Relaxed structures from a DFT study of the etch step (*Si)SiF3 + H2O(g) → *SiH + SiF3(OH)(g) (H2O breaking the last Si-Si back bond; once the site has reacted with 2 F2) on Si(111), with one F on each top Si atom

They can include metastable forms, forms that only their symmetry keeps from distorting, and reference structures, such as a clean host or a free molecule. Many lattices were held, and may come from another functional. Learned potentials proposed many of the starting structures, and made any amorphous part.

A slab (13 F, 9 H and 54 Si atoms), relaxed in r2SCAN+rVV10 with the first 27 atoms held:
76
Lattice="11.531 0 0 -5.7655 9.9861 0 0 0 22.5" pbc="T T F"
H 1.922 1.11 6
H 5.765 1.11 6
H 9.609 1.11 6
H 0 4.438 6
H 3.844 4.438 6
H 7.687 4.438 6
H -1.922 7.767 6
H 1.922 7.767 6
H 5.766 7.767 6
Si 1.922 1.11 7.495
Si 5.765 1.11 7.495
Si 9.609 1.11 7.495
Si 0 4.438 7.495
Si 3.844 4.438 7.495
Si 7.687 4.438 7.495
Si -1.922 7.767 7.495
Si 1.922 7.767 7.495
Si 5.766 7.767 7.495
Si 0 0 8.28
Si 3.844 0 8.28
Si 7.687 0 8.28
Si -1.922 3.329 8.28
Si 1.922 3.329 8.28
Si 5.766 3.329 8.28
Si -3.844 6.657 8.28
Si 0 6.657 8.28
Si 3.844 6.657 8.28
Si 7.677 0.003 10.627
Si 11.51 0.007 10.623
Si 3.851 0.098 10.621
Si 5.665 3.285 10.642
Si 9.598 3.326 10.616
Si 0.05 6.632 10.645
Si -3.806 6.701 10.58
Si 3.851 6.657 10.645
Si 2.027 3.252 10.663
Si 5.83 5.555 11.282
Si -3.823 8.92 11.338
Si 0.017 2.239 11.361
Si 7.645 2.242 11.361
Si -1.917 5.556 11.354
Si -0.03 8.876 11.352
Si 3.828 8.879 11.425
Si 1.969 5.472 11.473
Si 3.855 2.177 11.76
Si 5.846 5.631 13.595
Si -0.075 2.259 13.697
Si 7.615 2.257 13.703
Si -2.057 5.598 13.688
Si -3.903 8.9 13.669
Si -0.103 8.904 13.689
F 4.474 4.739 13.846
Si 3.765 8.882 13.79
Si 1.699 5.573 13.865
Si 9.534 1.14 14.503
Si -0.24 4.444 14.516
Si 7.617 4.452 14.498
Si -2.009 7.8 14.479
Si 1.79 7.823 14.524
Si 5.727 7.795 14.491
Si 1.61 0.995 14.725
Si 5.915 1.002 14.709
Si 3.767 1.642 15.368
F 3.775 3.398 15.746
Si 2.982 4.93 15.692
F 6.575 0.656 16.147
F 9.554 1.21 16.102
F -0.4 4.372 16.11
F 7.595 4.453 16.103
F -1.992 7.82 16.085
F 1.8 7.779 16.136
F 5.897 7.812 16.083
F 0.971 0.658 16.169
F 4.182 5.828 16.173
F 3.766 1.223 16.907
F 2.085 4.703 16.96

A slab (13 F, 9 H and 54 Si atoms), relaxed in r2SCAN+rVV10 with the first 27 atoms held:
76
Lattice="11.531 0 0 -5.7655 9.9861 0 0 0 25" pbc="T T F"
H 1.922 1.11 6
H 5.765 1.11 6
H 9.609 1.11 6
H 0 4.438 6
H 3.844 4.438 6
H 7.687 4.438 6
H -1.922 7.767 6
H 1.922 7.767 6
H 5.766 7.767 6
Si 1.922 1.11 7.495
Si 5.765 1.11 7.495
Si 9.609 1.11 7.495
Si 0 4.438 7.495
Si 3.844 4.438 7.495
Si 7.687 4.438 7.495
Si -1.922 7.767 7.495
Si 1.922 7.767 7.495
Si 5.766 7.767 7.495
Si 0 0 8.28
Si 3.844 0 8.28
Si 7.687 0 8.28
Si -1.922 3.329 8.28
Si 1.922 3.329 8.28
Si 5.766 3.329 8.28
Si -3.844 6.657 8.28
Si 0 6.657 8.28
Si 3.844 6.657 8.28
Si 3.863 0.019 10.613
Si 11.517 0.005 10.619
Si 5.772 3.337 10.633
Si 9.59 3.319 10.627
Si -3.781 6.702 10.574
Si 1.928 9.968 10.627
Si 1.918 3.329 10.656
Si 0.041 6.606 10.658
Si 3.838 6.629 10.65
Si 5.859 5.596 11.3
Si -0.016 2.219 11.415
Si 3.846 2.225 11.447
Si 7.671 2.2 11.415
Si -1.93 5.541 11.398
Si -0.002 8.846 11.368
Si -3.833 8.911 11.359
Si 3.851 8.857 11.415
Si 1.945 5.502 11.594
F 4.163 5.624 13.64
Si 5.79 5.804 13.615
Si -2.21 5.558 13.729
Si -0.043 8.766 13.694
Si -3.824 9.016 13.686
Si 3.874 2.051 13.815
Si 7.586 2.185 13.769
Si -0.095 2.268 13.765
Si 3.81 8.883 13.769
Si 1.688 5.528 14.053
Si 5.759 0.919 14.524
Si 9.536 1.119 14.526
F 4.267 3.468 14.506
Si 7.41 4.403 14.528
Si -2.011 7.77 14.481
Si 5.835 7.946 14.521
Si 1.838 1.193 14.558
Si -0.332 4.469 14.557
Si 1.869 7.805 14.552
F 1.734 0.921 16.131
F 5.791 0.917 16.127
F 9.556 1.119 16.129
F 7.459 4.418 16.126
Si 2.718 4.875 16.078
F -1.99 7.785 16.083
F 5.897 7.923 16.119
F 1.864 8.101 16.13
F -0.466 4.33 16.153
F 4.192 5.412 16.293
F 2.657 3.35 16.493
F 1.831 5.616 17.15

A slab (13 F, 9 H and 54 Si atoms), relaxed in r2SCAN+rVV10 with the first 27 atoms held:
76
Lattice="11.531 0 0 -5.7655 9.9861 0 0 0 25" pbc="T T F"
H 1.922 1.11 6
H 5.765 1.11 6
H 9.609 1.11 6
H 0 4.438 6
H 3.844 4.438 6
H 7.687 4.438 6
H -1.922 7.767 6
H 1.922 7.767 6
H 5.766 7.767 6
Si 1.922 1.11 7.495
Si 5.765 1.11 7.495
Si 9.609 1.11 7.495
Si 0 4.438 7.495
Si 3.844 4.438 7.495
Si 7.687 4.438 7.495
Si -1.922 7.767 7.495
Si 1.922 7.767 7.495
Si 5.766 7.767 7.495
Si 0 0 8.28
Si 3.844 0 8.28
Si 7.687 0 8.28
Si -1.922 3.329 8.28
Si 1.922 3.329 8.28
Si 5.766 3.329 8.28
Si -3.844 6.657 8.28
Si 0 6.657 8.28
Si 3.844 6.657 8.28
Si 3.819 0.027 10.612
Si 7.67 0.009 10.625
Si 11.501 0 10.625
Si 5.758 3.345 10.629
Si 9.604 3.317 10.627
Si -3.749 6.689 10.565
Si 3.857 6.657 10.646
Si 1.918 3.352 10.67
Si 0.075 6.63 10.663
Si 5.873 5.614 11.267
Si -0.035 8.881 11.345
Si -0.007 2.213 11.423
Si 7.669 2.225 11.42
Si -1.877 5.538 11.389
Si -3.864 8.875 11.362
Si 3.815 8.876 11.428
Si 3.83 2.229 11.454
Si 1.997 5.54 11.618
F 4.568 4.455 13.49
Si 5.833 5.489 13.574
Si -1.927 5.491 13.729
Si -4.029 8.607 13.676
Si -0.196 8.947 13.658
Si 3.632 1.916 13.798
Si -0.036 2.164 13.776
Si 7.617 2.198 13.78
Si 3.706 8.858 13.789
Si 1.859 5.657 14.092
Si 1.727 0.77 14.484
Si 9.548 1.095 14.537
Si 7.681 4.419 14.512
Si 5.556 7.599 14.502
Si -2.019 7.708 14.468
Si 5.673 1.123 14.55
Si -0.057 4.382 14.591
Si 1.672 7.939 14.552
F 3.045 3.144 14.719
F 4.696 4.653 16.005
Si 3.187 5.162 16.023
F 1.759 0.778 16.087
F 5.729 1.044 16.148
F 9.569 1.109 16.139
F 7.676 4.483 16.111
F 5.739 7.646 16.091
F -1.988 7.763 16.069
F 1.516 8.264 16.116
F -0.295 4.329 16.175
F 3.312 6.549 16.773
F 2.378 4.211 16.978

A slab (13 F, 9 H and 54 Si atoms), relaxed in r2SCAN+rVV10 with the first 27 atoms held:
76
Lattice="11.531 0 0 -5.7655 9.9861 0 0 0 25" pbc="T T F"
H 1.922 1.11 6
H 5.765 1.11 6
H 9.609 1.11 6
H 0 4.438 6
H 3.844 4.438 6
H 7.687 4.438 6
H -1.922 7.767 6
H 1.922 7.767 6
H 5.766 7.767 6
Si 1.922 1.11 7.495
Si 5.765 1.11 7.495
Si 9.609 1.11 7.495
Si 0 4.438 7.495
Si 3.844 4.438 7.495
Si 7.687 4.438 7.495
Si -1.922 7.767 7.495
Si 1.922 7.767 7.495
Si 5.766 7.767 7.495
Si 0 0 8.28
Si 3.844 0 8.28
Si 7.687 0 8.28
Si -1.922 3.329 8.28
Si 1.922 3.329 8.28
Si 5.766 3.329 8.28
Si -3.844 6.657 8.28
Si 0 6.657 8.28
Si 3.844 6.657 8.28
Si 11.52 0.002 10.627
Si 5.774 3.342 10.645
Si 9.593 3.302 10.626
Si 0.007 6.623 10.612
Si 3.852 6.642 10.629
Si -3.769 6.726 10.564
Si 1.921 9.966 10.625
Si 3.86 0.08 10.664
Si 1.94 3.312 10.67
Si 5.877 5.609 11.266
Si -0.014 8.842 11.348
Si -0.009 2.215 11.426
Si 7.672 2.193 11.43
Si -1.936 5.529 11.364
Si -3.827 8.921 11.388
Si 3.842 8.856 11.417
Si 1.921 5.529 11.451
Si 3.877 2.288 11.619
F 4.223 5.051 13.489
Si 5.75 5.632 13.573
Si -2.25 5.517 13.678
Si -0.036 8.664 13.662
Si -3.895 8.896 13.727
Si 7.601 2.103 13.79
Si -0.066 2.213 13.781
Si 1.553 5.512 13.794
Si 3.792 8.823 13.777
Si 3.91 2.103 14.094
Si 9.567 1.059 14.538
Si 7.435 4.334 14.502
Si -0.391 4.44 14.485
Si -2.025 7.706 14.469
Si 5.746 7.767 14.513
Si 5.793 0.798 14.555
Si 1.846 1.082 14.59
Si 1.894 7.674 14.55
F 2.322 4.378 14.699
Si 4.125 3.498 16.031
F 4.45 5.057 16.005
F 5.997 0.506 16.119
F 9.589 1.069 16.141
F -0.368 4.465 16.089
F 7.559 4.467 16.092
F -1.964 7.709 16.071
F 5.794 7.732 16.112
F 1.864 7.762 16.148
F 1.687 0.892 16.175
F 5.371 2.907 16.806
F 2.879 3.288 16.966

A slab (13 F, 9 H and 54 Si atoms), relaxed in r2SCAN+rVV10 with the first 27 atoms held:
76
Lattice="11.531 0 0 -5.7655 9.9861 0 0 0 27.5" pbc="T T F"
H 1.922 1.11 6
H 5.765 1.11 6
H 9.609 1.11 6
H 0 4.438 6
H 3.844 4.438 6
H 7.687 4.438 6
H -1.922 7.767 6
H 1.922 7.767 6
H 5.766 7.767 6
Si 1.922 1.11 7.495
Si 5.765 1.11 7.495
Si 9.609 1.11 7.495
Si 0 4.438 7.495
Si 3.844 4.438 7.495
Si 7.687 4.438 7.495
Si -1.922 7.767 7.495
Si 1.922 7.767 7.495
Si 5.766 7.767 7.495
Si 0 0 8.28
Si 3.844 0 8.28
Si 7.687 0 8.28
Si -1.922 3.329 8.28
Si 1.922 3.329 8.28
Si 5.766 3.329 8.28
Si -3.844 6.657 8.28
Si 0 6.657 8.28
Si 3.844 6.657 8.28
Si 3.862 0.019 10.612
Si 11.516 0.005 10.617
Si 5.77 3.336 10.633
Si 9.59 3.321 10.626
Si -3.781 6.701 10.574
Si 1.927 9.969 10.625
Si 1.919 3.33 10.656
Si 0.042 6.605 10.658
Si 3.839 6.629 10.65
Si 5.859 5.595 11.302
Si -0.016 2.22 11.41
Si 7.671 2.2 11.413
Si -1.93 5.541 11.399
Si -0.001 8.845 11.364
Si -3.834 8.911 11.355
Si 3.85 8.857 11.413
Si 3.844 2.224 11.45
Si 1.946 5.501 11.594
F 4.162 5.62 13.646
Si 5.788 5.802 13.617
Si -2.21 5.557 13.731
Si -0.042 8.765 13.688
Si -3.823 9.015 13.681
Si 3.873 2.05 13.82
Si 7.585 2.185 13.765
Si -0.096 2.267 13.757
Si 3.81 8.881 13.765
Si 1.686 5.527 14.052
Si 5.761 0.917 14.52
Si 9.536 1.117 14.519
F 4.267 3.464 14.517
Si 7.41 4.401 14.527
Si -2.01 7.77 14.479
Si 1.869 7.804 14.548
Si 5.835 7.946 14.515
Si 1.834 1.191 14.554
Si -0.333 4.465 14.552
F 1.722 0.92 16.127
F 5.799 0.911 16.123
F 9.559 1.12 16.122
F -0.466 4.32 16.148
F 7.459 4.413 16.126
Si 2.708 4.875 16.083
F -1.988 7.789 16.081
F 5.897 7.925 16.114
F 1.863 8.099 16.126
F 4.179 5.417 16.303
F 2.649 3.35 16.499
F 1.815 5.614 17.151

A slab (13 F, 11 H, 1 O and 54 Si atoms), relaxed in r2SCAN+rVV10 with the first 27 atoms held:
79
Lattice="11.531 0 0 -5.7655 9.9861 0 0 0 27.5" pbc="T T F"
H 1.922 1.11 6
H 5.765 1.11 6
H 9.609 1.11 6
H 0 4.438 6
H 3.844 4.438 6
H 7.687 4.438 6
H -1.922 7.767 6
H 1.922 7.767 6
H 5.766 7.767 6
Si 1.922 1.11 7.495
Si 5.765 1.11 7.495
Si 9.609 1.11 7.495
Si 0 4.438 7.495
Si 3.844 4.438 7.495
Si 7.687 4.438 7.495
Si -1.922 7.767 7.495
Si 1.922 7.767 7.495
Si 5.766 7.767 7.495
Si 0 0 8.28
Si 3.844 0 8.28
Si 7.687 0 8.28
Si -1.922 3.329 8.28
Si 1.922 3.329 8.28
Si 5.766 3.329 8.28
Si -3.844 6.657 8.28
Si 0 6.657 8.28
Si 3.844 6.657 8.28
Si 3.844 0.016 10.601
Si 7.681 0.004 10.627
Si 9.599 3.322 10.621
Si 5.774 3.363 10.63
Si -3.776 6.686 10.571
Si 5.744 9.983 10.616
Si 1.914 3.364 10.662
Si 0.082 6.625 10.673
Si 3.842 6.644 10.663
Si 5.852 5.615 11.337
Si -3.846 8.885 11.345
Si -0.01 2.213 11.392
Si 3.843 2.234 11.381
Si 7.671 2.223 11.419
Si -1.889 5.547 11.367
Si -0.017 8.875 11.366
Si 3.83 8.872 11.42
Si 1.985 5.527 11.674
Si 3.638 1.926 13.686
Si -0.069 2.154 13.733
Si -1.969 5.523 13.698
Si 5.861 5.566 13.669
Si -4.002 8.622 13.652
Si -0.151 8.953 13.689
Si 7.613 2.215 13.779
F 4.567 4.598 13.79
Si 3.731 8.841 13.771
Si 1.8 5.599 14.192
Si 1.746 0.795 14.383
Si 9.53 1.077 14.511
Si 5.658 1.153 14.531
F 2.95 3.168 14.499
Si -0.147 4.374 14.534
Si 7.689 4.429 14.529
Si -1.999 7.734 14.462
Si 5.607 7.674 14.568
Si 1.718 7.909 14.562
F 1.851 0.959 16.008
F 3.985 6.544 15.958
F 5.664 1.104 16.133
F 9.591 1.11 16.117
F -0.449 4.276 16.14
F 7.734 4.46 16.131
F -1.981 7.758 16.066
F 6.002 7.964 16.095
F 1.671 8.246 16.133
Si 3.035 5.211 16.249
F 4.291 4.26 16.511
H 2.141 2.721 16.585
O 2.013 3.628 16.909
H 1.07 3.774 17.083
F 2.275 5.89 17.473

A slab (13 F, 11 H, 1 O and 54 Si atoms), relaxed in r2SCAN+rVV10 with the first 27 atoms held:
79
Lattice="11.531 0 0 -5.7655 9.9861 0 0 0 27.5" pbc="T T F"
H 1.922 1.11 6
H 5.765 1.11 6
H 9.609 1.11 6
H 0 4.438 6
H 3.844 4.438 6
H 7.687 4.438 6
H -1.922 7.767 6
H 1.922 7.767 6
H 5.766 7.767 6
Si 1.922 1.11 7.495
Si 5.765 1.11 7.495
Si 9.609 1.11 7.495
Si 0 4.438 7.495
Si 3.844 4.438 7.495
Si 7.687 4.438 7.495
Si -1.922 7.767 7.495
Si 1.922 7.767 7.495
Si 5.766 7.767 7.495
Si 0 0 8.28
Si 3.844 0 8.28
Si 7.687 0 8.28
Si -1.922 3.329 8.28
Si 1.922 3.329 8.28
Si 5.766 3.329 8.28
Si -3.844 6.657 8.28
Si 0 6.657 8.28
Si 3.844 6.657 8.28
Si 3.855 0.01 10.621
Si 7.696 0.002 10.628
Si 1.917 3.326 10.612
Si 5.758 3.341 10.641
Si 9.604 3.33 10.624
Si 3.852 6.641 10.641
Si -3.842 6.658 10.633
Si 0.018 6.658 10.62
Si 5.764 9.98 10.623
Si -0.007 2.214 11.397
Si 3.828 2.231 11.426
Si 7.681 2.225 11.414
Si 1.927 5.526 11.429
Si -1.904 5.555 11.391
Si -3.828 8.888 11.394
Si 0.007 8.878 11.397
Si 3.85 8.864 11.413
Si 5.781 5.554 11.479
Si -0.071 2.178 13.748
Si -1.846 5.584 13.735
Si -3.771 8.923 13.739
Si 0.055 8.902 13.736
Si 7.665 2.248 13.769
Si 3.725 2.385 13.759
Si 2.016 5.35 13.761
Si 3.858 8.837 13.767
Si 5.948 5.648 13.86
Si 9.545 1.069 14.522
Si 1.9 1.159 14.489
Si 5.692 1.212 14.506
Si 0.033 4.395 14.486
Si 1.98 7.64 14.505
Si -1.854 7.802 14.505
Si 7.825 4.449 14.561
F 4.683 4.92 14.574
Si 5.844 7.875 14.559
F 1.872 1.128 16.113
F 5.753 1.054 16.096
F 9.585 1.092 16.127
F -0.007 4.393 16.109
F -1.872 7.788 16.109
F 1.877 7.767 16.096
F 7.936 4.396 16.158
F 5.848 7.985 16.158
F 4.17 3.063 16.824
F 2.853 5.412 16.857
F 5.23 5.194 17.26
H 1.99 2.494 17.538
H 1.236 3.842 17.585
Si 3.866 4.426 17.582
O 2.005 3.375 17.94
F 3.904 4.425 19.149

A slab (13 F, 11 H, 1 O and 54 Si atoms), relaxed in r2SCAN+rVV10 with the first 27 atoms held:
79
Lattice="11.531 0 0 -5.7655 9.9861 0 0 0 27.5" pbc="T T F"
H 1.922 1.11 6
H 5.765 1.11 6
H 9.609 1.11 6
H 0 4.438 6
H 3.844 4.438 6
H 7.687 4.438 6
H -1.922 7.767 6
H 1.922 7.767 6
H 5.766 7.767 6
Si 1.922 1.11 7.495
Si 5.765 1.11 7.495
Si 9.609 1.11 7.495
Si 0 4.438 7.495
Si 3.844 4.438 7.495
Si 7.687 4.438 7.495
Si -1.922 7.767 7.495
Si 1.922 7.767 7.495
Si 5.766 7.767 7.495
Si 0 0 8.28
Si 3.844 0 8.28
Si 7.687 0 8.28
Si -1.922 3.329 8.28
Si 1.922 3.329 8.28
Si 5.766 3.329 8.28
Si -3.844 6.657 8.28
Si 0 6.657 8.28
Si 3.844 6.657 8.28
Si 3.873 0.046 10.643
Si 1.927 3.34 10.614
Si 5.769 3.348 10.648
Si 9.607 3.328 10.625
Si 3.826 6.648 10.621
Si 7.659 6.648 10.648
Si -0.025 6.659 10.603
Si -5.764 9.982 10.619
Si 1.933 9.976 10.627
Si 0.007 2.214 11.382
Si 7.689 2.211 11.406
Si -1.935 5.546 11.413
Si 1.885 5.555 11.359
Si -3.814 8.894 11.358
Si 0.013 8.863 11.402
Si 3.857 8.864 11.412
Si 3.849 2.283 11.491
Si 5.722 5.55 11.504
Si 2.176 5.27 13.616
Si -0.027 2.202 13.729
Si 0.148 8.708 13.747
Si -3.701 8.942 13.687
Si 7.686 2.18 13.758
Si -1.895 5.516 13.775
Si 3.876 8.818 13.77
Si 3.904 2.054 13.87
Si 5.927 5.712 13.886
Si 0.127 4.465 14.321
Si 2.044 7.463 14.415
Si 5.856 0.922 14.509
Si 1.898 1.12 14.494
Si 9.602 1.064 14.505
Si -1.848 7.745 14.496
Si 5.932 7.94 14.49
Si 7.733 4.388 14.553
F 4.748 5.398 14.975
F 4.108 3.143 15.137
F 0.307 4.488 16.012
F 1.991 7.359 16.043
F 5.874 0.937 16.122
F 1.857 1.141 16.111
F 9.624 1.093 16.115
H 3.25 3.973 16.055
F -1.892 7.782 16.106
F 5.958 8.011 16.099
F 7.76 4.356 16.164
H 1.684 4.46 16.483
O 2.669 4.402 16.775
F 4.224 6.396 17.6
Si 3.255 5.289 18.072
F 1.976 5.839 18.756
F 4.01 4.28 18.98

A slab (13 F, 11 H, 1 O and 54 Si atoms), relaxed in r2SCAN+rVV10 with the first 27 atoms held:
79
Lattice="11.531 0 0 -5.7655 9.9861 0 0 0 27.5" pbc="T T F"
H 1.922 1.11 6
H 5.765 1.11 6
H 9.609 1.11 6
H 0 4.438 6
H 3.844 4.438 6
H 7.687 4.438 6
H -1.922 7.767 6
H 1.922 7.767 6
H 5.766 7.767 6
Si 1.922 1.11 7.495
Si 5.765 1.11 7.495
Si 9.609 1.11 7.495
Si 0 4.438 7.495
Si 3.844 4.438 7.495
Si 7.687 4.438 7.495
Si -1.922 7.767 7.495
Si 1.922 7.767 7.495
Si 5.766 7.767 7.495
Si 0 0 8.28
Si 3.844 0 8.28
Si 7.687 0 8.28
Si -1.922 3.329 8.28
Si 1.922 3.329 8.28
Si 5.766 3.329 8.28
Si -3.844 6.657 8.28
Si 0 6.657 8.28
Si 3.844 6.657 8.28
Si 0.016 0.017 10.623
Si 1.928 3.329 10.625
Si 9.609 3.324 10.631
Si 7.632 6.647 10.649
Si -0.044 6.659 10.595
Si 3.827 6.659 10.635
Si -1.887 9.974 10.61
Si 1.941 9.985 10.627
Si 5.767 3.342 10.653
Si 1.865 5.566 11.343
Si 0.011 2.23 11.428
Si 3.854 2.195 11.403
Si 7.691 2.215 11.422
Si -1.96 5.548 11.392
Si -3.816 8.89 11.368
Si 0.035 8.854 11.409
Si 3.87 8.882 11.406
Si 5.708 5.547 11.54
Si 4.055 2.015 13.742
Si -1.986 5.543 13.735
Si 1.864 5.465 13.663
Si -3.626 9.066 13.688
Si 0.041 2.245 13.792
Si 7.716 2.185 13.778
Si 0.184 8.669 13.753
Si 3.959 8.88 13.754
H 2.95 4.497 13.86
Si 5.899 5.784 13.943
F 4.637 3.423 14.319
Si 5.922 0.857 14.514
Si 9.659 1.106 14.529
Si -0.067 4.471 14.502
Si 2.139 7.606 14.516
Si -1.844 7.758 14.491
Si 6.02 8.033 14.505
Si 2.029 1.256 14.566
Si 7.675 4.399 14.581
F 4.64 5.665 14.993
F 5.873 0.92 16.117
F 9.64 1.092 16.132
H 3.52 4.427 16.122
F -0.127 4.538 16.107
F 2.127 7.597 16.118
F -1.893 7.776 16.093
F 5.999 8.101 16.108
F 1.982 1.075 16.154
F 7.778 4.362 16.181
O 2.702 3.992 16.393
Si 2.25 4.077 17.944
F 1.158 2.985 18.181
F 1.661 5.481 18.309
F 3.472 3.816 18.892

A slab (13 F, 11 H, 1 O and 54 Si atoms), relaxed in r2SCAN+rVV10 with the first 27 atoms held:
79
Lattice="11.531 0 0 -5.7655 9.9861 0 0 0 27.5" pbc="T T F"
H 1.922 1.11 6
H 5.765 1.11 6
H 9.609 1.11 6
H 0 4.438 6
H 3.844 4.438 6
H 7.687 4.438 6
H -1.922 7.767 6
H 1.922 7.767 6
H 5.766 7.767 6
Si 1.922 1.11 7.495
Si 5.765 1.11 7.495
Si 9.609 1.11 7.495
Si 0 4.438 7.495
Si 3.844 4.438 7.495
Si 7.687 4.438 7.495
Si -1.922 7.767 7.495
Si 1.922 7.767 7.495
Si 5.766 7.767 7.495
Si 0 0 8.28
Si 3.844 0 8.28
Si 7.687 0 8.28
Si -1.922 3.329 8.28
Si 1.922 3.329 8.28
Si 5.766 3.329 8.28
Si -3.844 6.657 8.28
Si 0 6.657 8.28
Si 3.844 6.657 8.28
Si 3.823 0.029 10.614
Si 7.665 0.008 10.624
Si 5.756 3.343 10.631
Si 9.601 3.322 10.628
Si 3.85 6.646 10.646
Si -3.745 6.68 10.568
Si 5.744 9.982 10.606
Si 1.92 3.366 10.67
Si 0.08 6.628 10.674
Si 5.871 5.61 11.269
Si -3.861 8.872 11.348
Si -0.004 2.208 11.384
Si 7.668 2.224 11.42
Si -1.872 5.539 11.413
Si -0.038 8.878 11.361
Si 3.824 8.876 11.384
Si 3.825 2.232 11.459
Si 1.993 5.544 11.662
F 4.532 4.485 13.512
Si 5.817 5.492 13.577
Si -0.037 2.153 13.717
Si -4.025 8.611 13.659
Si 3.724 8.867 13.722
Si -0.202 8.951 13.682
Si 3.622 1.936 13.808
Si 7.614 2.198 13.781
Si -1.934 5.495 13.764
Si 1.814 5.683 14.179
Si 1.718 0.774 14.464
Si 9.555 1.092 14.504
Si 7.662 4.418 14.515
Si 5.554 7.611 14.477
Si -2.033 7.717 14.493
Si 1.709 7.992 14.538
Si 5.663 1.136 14.556
Si -0.08 4.333 14.596
F 3.024 3.159 14.725
F 4.642 4.718 16.042
F 1.714 0.791 16.069
F 9.602 1.089 16.107
F 7.648 4.473 16.118
Si 3.123 5.197 16.118
F 5.687 7.666 16.072
F -2.103 7.838 16.09
F 1.738 8.517 16.068
F 5.719 1.059 16.157
F -0.382 4.018 16.15
O 0.412 6.384 16.773
F 3.259 6.545 16.94
F 2.375 4.167 17.048
H 0.747 7.106 17.317
H 0.088 5.701 17.371

A slab (13 F, 11 H, 1 O and 54 Si atoms), relaxed in r2SCAN+rVV10 with the first 27 atoms held:
79
Lattice="11.531 0 0 -5.7655 9.9861 0 0 0 27.5" pbc="T T F"
H 1.922 1.11 6
H 5.765 1.11 6
H 9.609 1.11 6
H 0 4.438 6
H 3.844 4.438 6
H 7.687 4.438 6
H -1.922 7.767 6
H 1.922 7.767 6
H 5.766 7.767 6
Si 1.922 1.11 7.495
Si 5.765 1.11 7.495
Si 9.609 1.11 7.495
Si 0 4.438 7.495
Si 3.844 4.438 7.495
Si 7.687 4.438 7.495
Si -1.922 7.767 7.495
Si 1.922 7.767 7.495
Si 5.766 7.767 7.495
Si 0 0 8.28
Si 3.844 0 8.28
Si 7.687 0 8.28
Si -1.922 3.329 8.28
Si 1.922 3.329 8.28
Si 5.766 3.329 8.28
Si -3.844 6.657 8.28
Si 0 6.657 8.28
Si 3.844 6.657 8.28
Si 3.875 0.005 10.608
Si 11.502 0.014 10.598
Si 5.77 3.334 10.632
Si 9.585 3.335 10.632
Si -3.776 6.691 10.576
Si 1.915 9.968 10.632
Si 1.92 3.331 10.653
Si 0.042 6.606 10.676
Si 3.835 6.627 10.651
Si 5.856 5.594 11.3
Si -3.848 8.916 11.293
Si -0.02 2.224 11.389
Si 3.844 2.21 11.425
Si 7.671 2.202 11.418
Si -1.925 5.548 11.449
Si 0.001 8.838 11.424
Si 3.845 8.86 11.397
Si 1.948 5.497 11.613
Si 5.805 5.825 13.612
Si -3.842 9.046 13.59
Si -0.098 2.281 13.724
F 4.173 5.675 13.656
Si 3.807 8.89 13.739
Si 3.875 2.036 13.782
Si 7.588 2.198 13.773
Si -2.181 5.576 13.808
Si -0.039 8.751 13.778
Si 1.709 5.52 14.092
F 4.272 3.483 14.417
Si 5.763 0.932 14.534
Si 9.544 1.124 14.502
Si 1.828 1.199 14.509
Si 7.415 4.416 14.541
Si -2.079 7.827 14.484
Si 5.845 7.981 14.481
Si -0.304 4.447 14.607
Si 1.907 7.797 14.598
F 1.712 0.904 16.078
F 5.776 0.97 16.141
F 9.58 1.118 16.105
F 7.429 4.412 16.143
Si 2.837 4.801 16.052
F -2.395 8.047 16.055
F 5.923 7.973 16.08
F -0.367 4.084 16.176
F 2.128 8.094 16.164
F 4.313 5.338 16.259
F 2.781 3.273 16.46
O -0.251 6.797 16.498
H 0.423 6.417 17.076
H -0.916 7.191 17.072
F 2.022 5.499 17.231

A slab (13 F, 11 H, 1 O and 54 Si atoms), relaxed in r2SCAN+rVV10 with the first 27 atoms held:
79
Lattice="11.531 0 0 -5.7655 9.9861 0 0 0 27.5" pbc="T T F"
H 1.922 1.11 6
H 5.765 1.11 6
H 9.609 1.11 6
H 0 4.438 6
H 3.844 4.438 6
H 7.687 4.438 6
H -1.922 7.767 6
H 1.922 7.767 6
H 5.766 7.767 6
Si 1.922 1.11 7.495
Si 5.765 1.11 7.495
Si 9.609 1.11 7.495
Si 0 4.438 7.495
Si 3.844 4.438 7.495
Si 7.687 4.438 7.495
Si -1.922 7.767 7.495
Si 1.922 7.767 7.495
Si 5.766 7.767 7.495
Si 0 0 8.28
Si 3.844 0 8.28
Si 7.687 0 8.28
Si -1.922 3.329 8.28
Si 1.922 3.329 8.28
Si 5.766 3.329 8.28
Si -3.844 6.657 8.28
Si 0 6.657 8.28
Si 3.844 6.657 8.28
Si 11.511 0.005 10.624
Si 3.859 0.059 10.639
Si 9.598 3.311 10.626
Si 5.773 3.355 10.636
Si 0.05 6.612 10.646
Si 3.839 6.625 10.644
Si -3.752 6.722 10.556
Si 1.919 9.968 10.623
Si 1.914 3.334 10.662
Si 5.89 5.625 11.258
Si -0.015 2.213 11.444
Si 7.67 2.2 11.401
Si -1.917 5.538 11.37
Si -0.014 8.849 11.363
Si -3.832 8.916 11.356
Si 3.839 8.85 11.406
Si 3.846 2.278 11.519
Si 1.939 5.504 11.583
F 4.298 5.01 13.434
Si 5.796 5.651 13.567
Si -2.166 5.517 13.693
Si -0.061 8.739 13.692
Si -3.907 8.883 13.682
Si 7.591 2.148 13.751
Si -0.114 2.213 13.811
Si 3.762 8.816 13.759
Si 3.809 1.995 13.917
Si 1.799 5.381 14.01
Si 5.763 0.903 14.528
Si 9.511 1.05 14.525
Si 7.482 4.363 14.502
Si -0.279 4.461 14.505
Si -2.032 7.722 14.461
Si 1.839 7.662 14.473
Si 5.729 7.781 14.5
Si 1.775 1.048 14.589
F 4.083 3.281 14.984
F 3.99 5.765 15.936
F 5.851 0.868 16.131
F 9.5 1.05 16.131
F 1.843 3.282 16.136
F 7.522 4.405 16.102
Si 2.948 4.507 16.131
F -0.481 4.563 16.135
F -1.977 7.722 16.069
F 5.842 7.819 16.095
F 1.806 7.866 16.113
F 1.713 0.716 16.154
H 1.834 6.461 17.028
H 0.887 5.173 17.112
O 1.812 5.49 17.186
F 3.793 3.878 17.334
